Relaxed structures from a DFT study of the reaction GaCl(g) + H* → GaHCl* (insertion in a surface bond) at a surface Ga atom on H-covered GaN(0001)

They can include metastable forms and reference structures, such as a clean host or a free molecule. Learned potentials proposed many of the starting structures, and made any amorphous part.

A slab (B3ClF9Ga49H18N48), relaxed in r2SCAN+rVV10 with the first 45 atoms held:
128
Lattice="11.0051 0 0 -5.5026 9.5307 0 0 0 27.5" pbc="T T F"
F 3.091 1.156 6
F 8.459 2.099 6
F -0.544 3.099 6
F -2.412 4.332 6
F 2.956 5.276 6
F 4.958 6.276 6
F 3.091 7.509 6
F -2.546 8.453 6
F -0.544 9.453 6
B 3.668 0 6.457
B -1.834 3.177 6.457
B 3.668 6.354 6.457
H 9.171 0 6.987
H 0.917 1.588 6.987
H 6.42 1.588 6.987
H 3.668 3.177 6.987
H 0.917 4.765 6.987
H 6.42 4.765 6.987
H -1.834 6.354 6.987
H -4.585 7.942 6.987
H 0.917 7.942 6.987
N 3.668 0 7.997
N 9.171 0 7.997
N 0.917 1.588 7.997
N 6.42 1.588 7.997
N -1.834 3.177 7.997
N 3.668 3.177 7.997
N 0.917 4.765 7.997
N 6.42 4.765 7.997
N -1.834 6.354 7.997
N 3.668 6.354 7.997
N -4.585 7.942 7.997
N 0.917 7.942 7.997
Ga 1.834 0 8.635
Ga 7.337 0 8.635
Ga -0.917 1.588 8.635
Ga 4.586 1.588 8.635
Ga 1.834 3.177 8.635
Ga 7.337 3.177 8.635
Ga -0.917 4.765 8.635
Ga 4.585 4.765 8.635
Ga -3.668 6.354 8.635
Ga 1.834 6.354 8.635
Ga -0.917 7.942 8.635
Ga 4.585 7.942 8.635
N 1.828 -0.001 10.575
N -0.913 1.585 10.581
N 4.587 1.591 10.578
N 1.834 3.175 10.566
N 7.333 3.177 10.581
N -0.915 4.771 10.581
N 4.588 4.762 10.581
N -3.667 6.356 10.567
N 1.829 6.355 10.581
N -0.914 7.937 10.575
N 4.589 7.947 10.581
N 1.833 9.53 10.566
Ga 9.168 0 11.223
Ga 0.922 1.585 11.231
Ga 6.418 1.586 11.225
Ga -1.832 3.178 11.221
Ga 3.667 3.175 11.225
Ga 0.918 4.763 11.223
Ga 6.422 4.77 11.221
Ga -1.834 6.358 11.232
Ga 3.668 6.356 11.221
Ga -4.582 7.945 11.233
Ga 0.912 7.944 11.231
Ga -1.837 9.526 11.219
N 9.161 0 13.161
N 0.927 1.587 13.167
N 6.419 1.581 13.162
N -1.831 3.178 13.187
N 3.663 3.173 13.162
N 0.922 4.757 13.161
N 6.425 4.775 13.16
N -1.839 6.361 13.169
N 3.668 6.357 13.187
N -4.577 7.942 13.169
N 0.911 7.95 13.167
N -1.84 9.521 13.165
Ga -0.898 1.562 13.798
Ga 4.58 1.579 13.797
Ga 1.833 3.173 13.847
Ga 7.311 3.178 13.785
Ga 4.6 4.744 13.785
Ga -0.902 4.796 13.801
Ga 1.802 6.357 13.797
Ga -0.918 7.94 13.842
Ga 4.605 7.971 13.801
Ga -3.671 9.529 13.842
Ga 1.832 9.528 13.847
Ga -3.665 6.359 13.857
N 4.584 1.586 15.729
N 7.331 0.005 15.772
N 10.099 1.566 15.755
N 1.841 3.174 15.772
N 7.321 3.186 15.754
N -0.895 4.784 15.761
N 4.602 4.756 15.754
N -3.668 6.354 15.773
N 1.809 6.352 15.755
N -0.911 7.93 15.777
N 4.59 7.971 15.761
N -3.682 9.53 15.777
Ga -1.822 3.178 16.026
Ga 3.663 6.365 16.026
Ga -1.839 9.523 16.329
Ga 6.409 1.581 16.413
Ga 3.667 3.164 16.412
Ga 9.147 0.006 16.517
Ga 0.929 1.59 16.521
Ga 0.934 4.747 16.517
Ga 6.437 4.795 16.507
Ga -1.846 6.361 16.522
Ga -4.573 7.935 16.522
Ga 0.913 7.954 16.521
H 6.296 1.73 18.018
H 3.853 3.141 18.018
H 9.16 0.029 18.067
H 0.863 1.634 18.067
H 6.373 4.686 18.06
H 0.948 4.77 18.067
H -1.833 6.292 18.069
H 0.984 7.918 18.067
H 6.365 7.913 18.069
Cl 3.719 0.085 18.599
Ga 4.941 2.21 19.425

A slab (B3ClF9Ga49H18N48), relaxed in r2SCAN+rVV10 with the first 45 atoms held:
128
Lattice="11.0051 0 0 -5.5026 9.5307 0 0 0 27.5" pbc="T T F"
F 3.091 1.156 6
F 8.459 2.099 6
F -0.544 3.099 6
F -2.412 4.332 6
F 2.956 5.276 6
F 4.958 6.276 6
F 3.091 7.509 6
F -2.546 8.453 6
F -0.544 9.453 6
B 3.668 0 6.457
B -1.834 3.177 6.457
B 3.668 6.354 6.457
H 9.171 0 6.987
H 0.917 1.588 6.987
H 6.42 1.588 6.987
H 3.668 3.177 6.987
H 0.917 4.765 6.987
H 6.42 4.765 6.987
H -1.834 6.354 6.987
H -4.585 7.942 6.987
H 0.917 7.942 6.987
N 3.668 0 7.997
N 9.171 0 7.997
N 0.917 1.588 7.997
N 6.42 1.588 7.997
N -1.834 3.177 7.997
N 3.668 3.177 7.997
N 0.917 4.765 7.997
N 6.42 4.765 7.997
N -1.834 6.354 7.997
N 3.668 6.354 7.997
N -4.585 7.942 7.997
N 0.917 7.942 7.997
Ga 1.834 0 8.635
Ga 7.337 0 8.635
Ga -0.917 1.588 8.635
Ga 4.586 1.588 8.635
Ga 1.834 3.177 8.635
Ga 7.337 3.177 8.635
Ga -0.917 4.765 8.635
Ga 4.585 4.765 8.635
Ga -3.668 6.354 8.635
Ga 1.834 6.354 8.635
Ga -0.917 7.942 8.635
Ga 4.585 7.942 8.635
N 1.831 0.001 10.582
N 7.336 0.001 10.566
N -0.914 1.587 10.581
N 4.585 1.594 10.583
N 1.837 3.175 10.567
N 7.332 3.18 10.583
N -0.917 4.769 10.582
N 4.59 4.757 10.573
N 1.827 6.352 10.574
N 7.337 6.351 10.567
N -0.917 7.939 10.582
N 4.59 7.948 10.574
Ga 3.669 0.001 11.228
Ga 0.919 1.59 11.229
Ga 6.418 1.591 11.221
Ga -1.835 3.177 11.228
Ga 3.669 3.183 11.237
Ga 0.918 4.762 11.225
Ga 6.414 4.768 11.237
Ga 3.671 6.349 11.207
Ga -1.837 6.353 11.229
Ga -4.583 7.94 11.225
Ga 0.917 7.94 11.221
Ga 3.67 9.53 11.221
N 3.672 6.347 13.144
N 3.67 0.001 13.2
N 0.919 1.593 13.17
N 6.419 1.59 13.158
N 3.664 3.19 13.176
N 9.169 3.176 13.2
N 0.922 4.754 13.157
N 6.41 4.775 13.176
N -1.839 6.354 13.171
N -4.578 7.933 13.157
N 0.922 7.943 13.158
N 3.666 9.527 13.158
Ga 7.335 0.004 13.812
Ga 4.597 1.623 13.807
Ga 10.1 1.561 13.801
Ga 7.301 3.185 13.807
Ga -0.896 4.79 13.807
Ga 1.843 6.343 13.793
Ga -0.899 7.918 13.801
Ga 4.591 7.929 13.794
Ga -3.7 9.525 13.807
Ga 1.836 3.178 13.859
Ga 4.579 4.777 13.856
Ga 7.334 6.353 13.859
N 7.334 0.005 15.736
N 1.824 6.337 15.705
N 4.605 7.943 15.705
N 1.814 0.001 15.771
N 4.602 1.615 15.769
N 10.093 1.564 15.791
N 1.831 3.173 15.773
N 7.305 3.176 15.769
N -0.908 4.783 15.771
N 4.579 4.777 15.796
N -3.663 6.355 15.774
N -0.898 7.926 15.791
Ga 3.669 0.012 16.046
Ga 9.16 3.182 16.046
Ga 3.659 6.371 16.4
Ga 0.959 7.927 16.383
Ga 3.661 9.488 16.382
Ga 0.941 1.611 16.533
Ga 6.43 1.571 16.515
Ga 3.651 3.199 16.528
Ga 0.941 4.763 16.494
Ga 6.41 4.792 16.528
Ga -1.865 6.345 16.533
Ga 6.409 7.92 16.494
H 0.951 4.849 18.047
H 1.261 7.879 18
H 6.33 7.955 18.047
H 3.553 9.201 18
H 6.453 1.531 18.064
H 0.894 1.568 18.081
H 3.665 3.154 18.077
H 6.441 4.756 18.077
H -1.805 6.364 18.08
Ga 3.077 7.382 18.572
Cl 2.903 7.682 20.671
